Relaxed structures: Ni3In2Sn

In Ni3In2Sn, every Sn atom was replaced by Ge or Bi. Each began in the structure of Ni3In2Sn, and the atoms and the lattice relaxed within its symmetry.

Ni3In2Sn (P6/mmm), relaxed in SCAN+rVV10 (VASP):
{"group": "P6/mmm", "cell": {"a": 5.132, "c": 4.374}, "sites": [["In", "2d", "1/3", "2/3", 0.5], ["Ni", "3f", 0, 0.5, 0], ["Sn", "1a", 0, 0, 0]]}

Ni3In2Sn (P6/mmm), relaxed in r2SCAN+rVV10 (our DFT code):
{"group": "P6/mmm", "cell": {"a": 5.15, "c": 4.38}, "sites": [["In", "2d", "1/3", "2/3", 0.5], ["Ni", "3f", 0, 0.5, 0], ["Sn", "1a", 0, 0, 0]]}

Ni3In2Sn (P6/mmm), relaxed in HSE06 (our DFT code):
{"group": "P6/mmm", "cell": {"a": 5.191, "c": 4.351}, "sites": [["In", "2d", "1/3", "2/3", 0.5], ["Ni", "3f", 0, 0.5, 0], ["Sn", "1a", 0, 0, 0]]}

Ni3In2Sn (P6/mmm), relaxed in HISS (our DFT code):
{"group": "P6/mmm", "cell": {"a": 5.17, "c": 4.317}, "sites": [["In", "2d", "1/3", "2/3", 0.5], ["Ni", "3f", 0, 0.5, 0], ["Sn", "1a", 0, 0, 0]]}

Ni3In2Ge (P6/mmm), relaxed in AM05 (VASP):
{"group": "P6/mmm", "cell": {"a": 4.963, "c": 4.443}, "sites": [["Ge", "1a", 0, 0, 0], ["In", "2d", "1/3", "2/3", 0.5], ["Ni", "3f", 0, 0.5, 0]]}

Ni3In2Ge (P6/mmm), relaxed in SCAN+rVV10 (VASP):
{"group": "P6/mmm", "cell": {"a": 4.944, "c": 4.446}, "sites": [["Ge", "1a", 0, 0, 0], ["In", "2d", "1/3", "2/3", 0.5], ["Ni", "3f", 0, 0.5, 0]]}

Ni3In2Ge (P6/mmm), relaxed in r2SCAN+rVV10 (our DFT code):
{"group": "P6/mmm", "cell": {"a": 4.966, "c": 4.455}, "sites": [["Ge", "1a", 0, 0, 0], ["In", "2d", "1/3", "2/3", 0.5], ["Ni", "3f", 0, 0.5, 0]]}

Ni3In2Ge (P6/mmm), relaxed in HSE06 (our DFT code):
{"group": "P6/mmm", "cell": {"a": 4.985, "c": 4.462}, "sites": [["Ge", "1a", 0, 0, 0], ["In", "2d", "1/3", "2/3", 0.5], ["Ni", "3f", 0, 0.5, 0]]}

Ni3In2Ge (P6/mmm), relaxed in HISS (our DFT code):
{"group": "P6/mmm", "cell": {"a": 4.968, "c": 4.421}, "sites": [["Ge", "1a", 0, 0, 0], ["In", "2d", "1/3", "2/3", 0.5], ["Ni", "3f", 0, 0.5, 0]]}

Ni3In2Bi (P6/mmm), unstable to distortion according to a learned potential, relaxed in AM05 (VASP):
{"group": "P6/mmm", "cell": {"a": 5.268, "c": 4.32}, "sites": [["Bi", "1a", 0, 0, 0], ["In", "2d", "1/3", "2/3", 0.5], ["Ni", "3f", 0, 0.5, 0]]}

Ni3In2Bi (P6/mmm), unstable to distortion according to a learned potential, relaxed in SCAN+rVV10 (VASP):
{"group": "P6/mmm", "cell": {"a": 5.27, "c": 4.315}, "sites": [["Bi", "1a", 0, 0, 0], ["In", "2d", "1/3", "2/3", 0.5], ["Ni", "3f", 0, 0.5, 0]]}

Ni3In2Bi (P6/mmm), unstable to distortion according to a learned potential, relaxed in r2SCAN+rVV10 (our DFT code):
{"group": "P6/mmm", "cell": {"a": 5.277, "c": 4.327}, "sites": [["Bi", "1a", 0, 0, 0], ["In", "2d", "1/3", "2/3", 0.5], ["Ni", "3f", 0, 0.5, 0]]}

Ni3In2Bi (P6/mmm), unstable to distortion according to a learned potential, relaxed in HSE06 (our DFT code):
{"group": "P6/mmm", "cell": {"a": 5.313, "c": 4.304}, "sites": [["Bi", "1a", 0, 0, 0], ["In", "2d", "1/3", "2/3", 0.5], ["Ni", "3f", 0, 0.5, 0]]}

Ni3In2Bi (P6/mmm), unstable to distortion according to a learned potential, relaxed in HISS (our DFT code):
{"group": "P6/mmm", "cell": {"a": 5.288, "c": 4.274}, "sites": [["Bi", "1a", 0, 0, 0], ["In", "2d", "1/3", "2/3", 0.5], ["Ni", "3f", 0, 0.5, 0]]}

Ni3In2Ge (P6/mmm), held on the lattice of Ni3In2Sn, spin-polarized, relaxed in r2SCAN (our DFT code):
{"group": "P6/mmm", "cell": {"a": 5.169, "c": 4.401}, "sites": [["Ge", "1a", 0, 0, 0], ["In", "2d", "1/3", "2/3", 0.5], ["Ni", "3f", 0, 0.5, 0]]}

Ni3In2Ge (P6/mmm), held on the lattice of Ni3In2Sn, spin-polarized, relaxed in PBEsol (our DFT code):
{"group": "P6/mmm", "cell": {"a": 5.149, "c": 4.372}, "sites": [["Ge", "1a", 0, 0, 0], ["In", "2d", "1/3", "2/3", 0.5], ["Ni", "3f", 0, 0.5, 0]]}

Ni3In2Ge (P6/mmm), held on the lattice of Ni3In2Sn, spin-polarized, relaxed in AM05 (VASP):
{"group": "P6/mmm", "cell": {"a": 5.147, "c": 4.368}, "sites": [["Ge", "1a", 0, 0, 0], ["In", "2d", "1/3", "2/3", 0.5], ["Ni", "3f", 0, 0.5, 0]]}

Ni3In2Ge (P6/mmm), held on the lattice of Ni3In2Sn, spin-polarized, relaxed in SCAN+rVV10 (VASP):
{"group": "P6/mmm", "cell": {"a": 5.132, "c": 4.374}, "sites": [["Ge", "1a", 0, 0, 0], ["In", "2d", "1/3", "2/3", 0.5], ["Ni", "3f", 0, 0.5, 0]]}

Ni3In2Ge (P6/mmm), held on the lattice of Ni3In2Sn, spin-polarized, relaxed in r2SCAN+rVV10 (our DFT code):
{"group": "P6/mmm", "cell": {"a": 5.15, "c": 4.38}, "sites": [["Ge", "1a", 0, 0, 0], ["In", "2d", "1/3", "2/3", 0.5], ["Ni", "3f", 0, 0.5, 0]]}

Ni3In2Ge (P6/mmm), held on the lattice of Ni3In2Sn, spin-polarized, relaxed in HSE06 (our DFT code):
{"group": "P6/mmm", "cell": {"a": 5.191, "c": 4.351}, "sites": [["Ge", "1a", 0, 0, 0], ["In", "2d", "1/3", "2/3", 0.5], ["Ni", "3f", 0, 0.5, 0]]}

Ni3In2Ge (P6/mmm), held on the lattice of Ni3In2Sn, spin-polarized, relaxed in HISS (our DFT code):
{"group": "P6/mmm", "cell": {"a": 5.17, "c": 4.317}, "sites": [["Ge", "1a", 0, 0, 0], ["In", "2d", "1/3", "2/3", 0.5], ["Ni", "3f", 0, 0.5, 0]]}
